Relaxed structures: amorphous Fe55Co34B11

A learned potential made each cell by melting and quenching, and DFT then relaxed it at 0 K.

A cell of the glass, with its volume free (B11Co33Fe54), relaxed in r2SCAN:
98
Lattice="10.2489 0 0 0 10.2489 0 0 0 10.2489" pbc="T T T"
Fe 5.123 0.91 0.011
Fe 5.494 4.628 0.438
Fe 2.244 6.857 0.368
Fe 2.69 4.533 0.471
Fe 8.934 9.133 0.491
Co 8.954 3.214 0.576
Fe 0.114 5.247 0.831
Co 2.994 0.463 1.102
Co 6.571 2.49 1.081
Co 1.237 2.363 1.221
B 8.866 7.047 1.18
Fe 5.038 6.831 1.361
Fe 3.93 2.73 1.597
Co 0.384 7.78 1.555
Fe 7.553 5.289 1.717
Fe 9.055 1.057 1.752
Fe 6.962 0.06 1.876
Fe 4.815 9.228 1.939
Co 7.133 7.777 1.992
Co 2.555 8.53 2.005
Fe 0.81 10.11 2.115
B 9.161 4.355 2.601
Co 3.85 5.172 2.597
Co 1.692 6.208 2.695
Fe 1.932 3.894 2.875
Fe 5.765 3.894 2.868
Fe 8.911 8.935 2.932
Fe 7.864 2.655 2.982
Co 9.389 6.337 2.959
Fe 5.241 1.23 3.081
Co 10.21 2.772 3.081
Co 2.334 1.281 3.266
Fe 3.628 7.426 3.621
Co 5.905 6.526 3.669
Fe 6.176 8.95 3.936
Co 9.994 0.707 4.081
Co 3.794 2.899 4.08
Fe 7.685 4.886 4.177
Fe 0.778 8.067 4.187
Co 3.521 9.705 4.191
Co 7.626 0.546 4.376
Fe 0.038 4.823 4.504
B 9.175 9.188 4.924
Fe 1.453 2.608 5.031
Fe 6.602 2.688 5.012
Co 4.97 4.616 4.978
Fe 2.452 5.26 4.974
Fe 8.681 7.081 5.03
B 4.36 6.453 5.178
Fe 9.005 2.601 5.409
Co 5.317 0.504 5.55
Fe 1.427 10.247 5.459
B 3.29 1.393 5.67
B 4.704 2.451 5.83
Fe 2.529 7.633 5.893
Fe 4.943 8.258 5.911
Fe 6.431 6.282 6.046
Fe 7.308 8.936 6.15
Co 9.121 0.283 6.373
Co 8.443 4.817 6.422
B 0.283 1.617 6.484
Co 3.224 3.641 6.519
Fe 0.401 6.161 6.617
Fe 10.134 8.413 6.634
Co 3.302 9.83 6.746
Fe 0.572 3.813 6.932
B 7.697 3.112 7.013
Fe 5.744 3.786 6.967
Fe 7.049 1.184 7.077
Fe 4.044 5.946 7.126
Fe 2.032 1.725 7.436
Fe 8.335 6.957 7.519
Co 4.525 1.729 7.768
B 4.03 8.137 7.821
Co 0.707 10.133 7.948
Fe 5.5 9.835 8.019
Fe 9.202 2.102 8.114
Co 6.026 7.612 8.141
Co 2.064 7.88 8.227
B 2.318 3.587 8.289
Co 6.456 5.343 8.444
Fe 8.286 9.269 8.388
Fe 1.662 5.528 8.587
Fe 9.197 4.878 8.725
Co 4.245 3.978 8.839
Co 3.052 0.023 8.919
Fe 6.881 2.968 8.957
Fe 10.116 7.278 9.255
Co 0.673 3.344 9.374
Co 4.211 6.353 9.353
Fe 2.84 2.175 9.728
Fe 7.715 0.885 9.826
Fe 0.113 0.951 9.936
Fe 7.633 6.753 9.895
Co 4.05 8.586 9.992
B 7.531 4.553 10.08
Fe 1.403 9.142 10.145
Fe 6.413 8.881 10.183

A cell of the glass, with its volume free (B11Co35Fe56), relaxed in r2SCAN:
102
Lattice="10.3663 0 0 0 10.3663 0 0 0 10.3663" pbc="T T T"
Fe 2.687 9.798 0.033
Co 1.526 7.794 0.326
Fe 6.363 6.291 0.371
Fe 5.521 3.603 0.72
Fe 4.01 1.584 0.774
Fe 6.622 1.165 0.872
Fe 1.497 1.574 0.921
Co 8.718 5.594 0.939
B 4.55 5.498 1.173
Fe 2.918 3.899 1.338
Fe 0.224 9.812 1.251
Co 0.083 3.395 1.401
Co 7.879 3.355 1.387
Co 0.813 5.528 1.376
Co 9.145 1.399 1.469
B 3.282 8.373 1.615
Fe 7.91 9.57 1.664
Fe 5.014 9.716 1.734
Fe 9.972 7.542 1.941
Co 2.916 6.403 2.005
Co 7.568 7.303 2.07
B 1.622 8.192 2.303
Co 2.557 10.13 2.436
Fe 6.54 4.958 2.493
Fe 5.162 7.267 2.472
Fe 5.368 2.276 2.708
Fe 2.923 2.008 2.97
B 6.618 0.545 3.133
Fe 0.678 1.184 3.186
Co 4.223 4.594 3.2
Fe 9.2 5.407 3.304
Fe 1.641 4.216 3.362
Fe 8.974 0.101 3.621
Fe 7.624 2.388 3.631
Co 9.772 3.123 3.558
Co 0.988 6.602 3.633
Fe 6.886 8.94 3.734
Fe 3.105 8.176 3.842
Co 0.648 9.051 3.891
B 2.896 5.884 4.027
Co 8.904 7.736 4.078
Fe 4.759 10.24 4.134
Fe 6.811 6.547 4.401
B 5.156 8.095 4.475
B 5.879 1.665 4.659
Fe 6.053 3.911 4.694
Fe 4.069 2.61 4.919
Co 2.516 0.286 4.993
B 0.393 0.278 5.126
Fe 1.424 2.396 5.171
Co 7.219 0.351 5.339
Fe 4.601 6.24 5.306
Fe 9.333 1.788 5.437
Fe 8.281 4.343 5.388
Fe 0.384 4.652 5.392
Co 2.819 4.494 5.729
Co 2.219 6.907 5.721
Co 10.294 6.975 5.728
Fe 9.166 9.308 5.918
B 6.504 5.397 6.119
Co 3.829 8.648 6.083
Fe 6.351 8.646 6.109
Co 1.3 9.029 6.337
Fe 4.935 0.587 6.425
Co 8.044 6.805 6.434
Fe 6.884 2.345 6.574
Co 4.991 4.222 6.822
Co 3.149 2.08 6.9
Fe 0.807 0.957 7.093
Co 9.15 2.952 7.403
Fe 9.544 5.292 7.442
Co 0.989 3.309 7.478
Fe 8.797 0.626 7.609
Co 1.443 5.697 7.578
Co 3.776 6.37 7.617
Fe 6.068 6.65 7.848
Fe 2.907 10.203 7.767
Co 7.178 4.409 7.874
Co 10.058 7.79 7.9
Fe 3.098 4.041 8.144
Fe 7.831 8.626 8.1
Fe 4.895 8.687 8.113
Fe 6.574 0.326 8.229
Fe 2.192 7.906 8.336
Fe 5.061 2.324 8.613
Fe 0.512 9.798 8.988
Co 2.438 1.707 9.142
Co 8.102 6.334 9.058
Fe 7.57 2.37 9.326
Fe 5.055 4.969 9.273
Fe 10.192 1.795 9.459
Co 4.724 0.076 9.561
Fe 9.305 4.073 9.583
Fe 0.23 6.202 9.593
Co 1.379 3.849 9.806
Co 8.472 0.054 9.872
B 3.695 3.297 9.921
Fe 2.757 5.748 9.921
B 7.239 4.48 10.015
Fe 9.092 8.156 10.209
Fe 6.464 8.78 10.184
Fe 4.274 7.562 10.315

A cell of the glass, with its volume free (B11Co33Fe54), relaxed in r2SCAN:
98
Lattice="10.2413 0 0 0 10.2413 0 0 0 10.2413" pbc="T T T"
Fe 5.582 9.26 0.028
Fe 1.616 8.499 0.14
Co 3.855 7.457 0.277
Fe 1.304 0.644 0.375
Fe 1.191 3.251 0.424
Fe 5.541 3.822 0.369
Co 3.004 4.906 0.605
Fe 9.462 1.824 0.695
Co 8.352 4.498 0.691
Fe 9.571 9.209 0.815
Fe 8.425 6.894 0.852
Co 3.679 0.098 0.979
Co 0.467 5.557 1.032
B 7.537 8.914 1.013
Fe 3.521 2.558 1.318
Fe 5.831 1.433 1.383
Co 6.151 7.47 1.423
Co 7.631 2.716 1.994
Fe 2.34 6.76 2.059
B 0.094 0.372 2.205
Co 6.719 5.182 2.275
Fe 4.515 5.773 2.293
Fe 1.806 9.467 2.333
Fe 8.272 0.28 2.394
Fe 0.136 7.678 2.426
Fe 9.892 3.731 2.523
Fe 4.03 8.473 2.509
Fe 6.111 9.585 2.513
Co 2.166 4.131 2.571
Fe 1.655 1.68 2.757
Fe 5.339 3.33 2.98
Co 8.817 5.852 2.995
Co 8.198 8.215 2.971
Co 4.087 0.737 3.189
Fe 0.859 5.754 3.734
Co 6.168 7.278 3.706
Co 9.546 1.702 3.834
B 1.799 7.945 3.764
Fe 6.607 1.294 3.886
Co 7.574 3.77 4.079
Fe 3.454 2.707 4.284
Fe 0.323 9.707 4.345
Fe 2.996 5.117 4.5
Co 3.899 7.227 4.45
Fe 1.068 3.332 4.642
Co 2.803 9.581 4.599
Co 5.559 5.191 4.764
Co 5.414 9.252 4.751
Fe 8.088 9.661 4.902
Co 9.407 4.694 5.044
Fe 9.903 7.354 5.047
Fe 7.665 6.452 5.287
Fe 5.749 2.766 5.53
Fe 4.388 0.877 5.654
Co 1.812 1.328 5.67
Co 1.937 7.559 5.718
Fe 8.14 1.961 5.766
B 4.239 4.088 5.76
B 5.506 7.065 5.787
B 6.461 0.544 5.958
Co 1.21 5.419 6.267
Fe 10.004 0.743 6.523
Fe 7.557 4.116 6.553
Co 6.751 8.417 6.563
Fe 3.888 8.675 6.558
Fe 3.887 5.982 6.662
Fe 2.593 3.474 6.755
Fe 0.003 3.372 6.851
Co 9.335 8.522 6.983
B 0.594 7.178 7.214
Fe 9.153 5.863 7.3
Fe 1.406 9.376 7.31
Fe 7.898 0.057 7.441
Co 6.461 6.026 7.451
Fe 3.334 1.284 7.655
Co 6.481 1.958 7.682
Fe 5.095 3.875 7.677
Fe 5.559 10.025 7.881
Fe 2.453 7.347 8.237
Fe 8.747 2.138 8.435
Fe 5.081 7.681 8.372
Fe 1.067 1.897 8.485
Fe 1.551 4.985 8.609
Co 7.26 4.124 8.828
Fe 9.871 10.053 8.916
Co 4.1 5.583 8.957
Fe 3.368 9.586 9.001
Co 3.288 3.321 9.117
Co 9.719 4.211 9.111
Fe 7.646 8.183 9.052
B 8.198 5.917 9.194
Fe 10.164 7.129 9.215
Co 4.973 1.553 9.469
B 2.926 1.452 9.746
Fe 7.568 0.431 9.971
Co 6.238 6.002 9.959
B 7.198 2.509 10.06
B 1.987 6.481 10.111

A cell of the glass, with its volume free (B11Co35Fe56), relaxed in r2SCAN:
102
Lattice="10.3781 0 0 0 10.3781 0 0 0 10.3781" pbc="T T T"
Fe 6.536 4.647 0.021
Fe 9.125 3.81 0.207
Co 1.704 10.224 0.181
Co 0.123 5.902 0.516
Fe 2.808 2.004 0.935
Fe 9.9 10.031 0.92
Co 3.881 4.266 0.987
Fe 1.467 7.987 1.048
Fe 9.049 7.852 1.103
Fe 4.327 6.609 1.226
B 8.575 5.79 1.254
Co 6.715 6.614 1.28
Fe 7.476 10.021 1.339
Fe 5.137 1.388 1.416
B 9.569 1.729 1.428
Co 0.902 3.623 1.457
Co 7.404 2.126 1.562
Co 5.29 9.053 1.813
Fe 2.032 5.642 1.859
Fe 3.104 10.049 1.991
B 5.588 5.177 2.123
B 7.155 8.233 2.237
Fe 7.51 4.383 2.293
B 9.708 4.903 2.267
Co 1.008 1.245 2.5
B 8.697 8.935 2.807
Co 9.444 2.972 2.887
Co 5.295 3.245 2.896
Co 2.685 3.441 2.945
Fe 0.523 9.242 2.908
Co 2.855 7.815 2.988
Fe 8.842 0.632 3.172
Fe 0.193 6.722 3.19
Fe 8.141 6.768 3.302
Fe 3.948 5.432 3.397
Fe 6.191 0.865 3.521
Co 5.55 7.207 3.498
Fe 3.823 1.539 3.731
Fe 0.737 4.348 3.965
B 2.045 6.133 4.004
Fe 4.448 9.348 4.081
Co 7.436 2.66 4.213
Fe 6.954 9.055 4.17
Fe 8.682 4.712 4.34
Fe 6.179 4.984 4.279
Co 2.322 10.226 4.343
Co 1.595 2.169 4.653
Fe 9.174 8.536 4.818
Co 0.035 0.274 4.9
Fe 1.184 8.239 5.025
B 9.48 6.52 5.115
Fe 3.101 4.213 5.242
Fe 8.061 0.513 5.425
Fe 9.789 2.523 5.366
Fe 3.308 6.991 5.423
Fe 5.462 2.939 5.579
Co 7.435 6.576 5.623
Co 0.995 5.904 5.766
Fe 5.633 0.254 5.944
Fe 5.421 7.946 5.922
Co 3.433 1.637 6.115
B 7.076 4.637 6.236
Co 4.939 5.486 6.313
Co 3.411 9.283 6.314
Fe 9.538 4.688 6.438
Fe 1.481 0.422 6.727
Fe 7.444 8.83 6.746
Fe 7.745 2.678 6.761
Fe 1.37 3.41 6.793
B 9.616 1.038 6.86
Co 9.784 9.341 6.955
Fe 9.181 7.083 7.3
Fe 1.426 7.679 7.316
Fe 2.623 5.556 7.478
Fe 3.751 3.479 7.617
B 3.785 0.359 7.659
Co 7.792 0.594 7.871
Co 5.392 1.632 7.867
Co 5.947 4.094 7.924
Fe 6.514 6.678 7.955
Co 4.044 7.453 7.954
Co 5.438 9.407 8.067
Fe 9.867 2.67 8.239
Fe 8.137 4.668 8.287
Fe 0.197 5.426 8.533
Fe 2.458 9.343 8.551
Co 0.044 0.236 8.746
Fe 2.335 1.683 8.704
Fe 4.402 5.469 9.201
Fe 8.188 9.02 9.195
Co 7.149 2.647 9.268
Fe 0.128 8.082 9.376
Fe 2.016 4.082 9.642
Fe 8.378 6.507 9.649
Co 2.161 6.659 9.562
Fe 4.088 0.314 9.839
Co 4.638 2.804 9.762
Co 6.382 0.466 9.889
Fe 8.665 1.201 10.037
Fe 6.02 8.084 9.992
Co 0.586 1.918 10.341
Co 3.647 8.403 10.338
